Relaxed structures from a DFT study of the aqueous cleavage of the Si-C bond of Si(OH)3-CH2SiH3 (a cluster model of SiC or SiCO) by F⁻; 2 further explicit waters

They can include metastable forms and fragments. Learned potentials proposed many of the starting structures.

The reactants' complex (1 C, 1 F, 12 H, 5 O and 2 Si atoms, charge -1, singlet), relaxed in B3LYP-D4 in a continuum of water:
21
pbc="F F F"
O -0.24 0.002 -1.985
Si -0.547 -0.177 -0.373
O -0.596 1.297 0.369
O 0.616 -1.115 0.319
C -2.201 -0.978 -0.178
Si -2.74 -1.423 1.558
F 2.926 -0.003 0.065
O 2.416 0.457 -2.43
O 1.915 2.228 0.893
H 0.7 0.203 -2.234
H 0.277 1.709 0.598
H 1.552 -0.758 0.263
H -2.961 -0.301 -0.607
H -2.218 -1.899 -0.788
H -4.107 -2.009 1.55
H -1.823 -2.421 2.167
H -2.766 -0.225 2.439
H 2.615 1.388 -2.61
H 2.703 0.305 -1.483
H 2.089 2.332 1.841
H 2.391 1.39 0.626

The products' complex (1 C, 1 F, 12 H, 5 O and 2 Si atoms, charge -1, singlet), relaxed in B3LYP-D4 in a continuum of water:
21
pbc="F F F"
O 0.466 0.771 -2.049
Si 1.678 -0.26 -1.631
O 1.305 -1.73 -2.302
O 2.092 -0.265 -0.116
C -1.975 -0.319 0.561
Si -1.165 -1.886 1.173
F 2.93 0.16 -2.603
O 1.264 1.446 1.63
O -0.004 2.831 -0.315
H 0.281 1.531 -1.441
H 0.686 -2.281 -1.801
H -0.952 2.898 -0.127
H -2.773 -0.553 -0.163
H -2.421 0.239 1.4
H -0.531 -2.635 0.054
H -0.116 -1.596 2.185
H -2.165 -2.791 1.805
H 1.584 0.744 0.962
H 0.663 0.976 2.226
H -1.237 0.329 0.066
H 0.39 2.392 0.486

An intermediate (1 C, 1 F, 12 H, 5 O and 2 Si atoms, charge -1, singlet), relaxed in B3LYP-D4 in a continuum of water:
21
pbc="F F F"
O -2.185 1.229 0.491
Si -0.564 0.739 0.606
O 0.632 1.934 0.809
O -0.405 0.826 -1.151
C -0.101 -1.086 0.627
Si -1.566 -2.228 0.476
F -0.762 0.726 2.386
O 3.062 1.415 -0.459
O 1.732 -0.057 -2.479
H -2.596 1.33 1.361
H 2.748 0.861 -1.205
H -0.681 1.673 -1.528
H 0.418 -1.34 1.565
H 0.579 -1.318 -0.209
H -2.298 -2.017 -0.803
H -1.157 -3.661 0.512
H -2.538 -2.027 1.585
H 2.229 1.634 0.018
H 0.905 0.232 -1.997
H 1.776 -1.016 -2.346
H 0.771 2.153 1.742
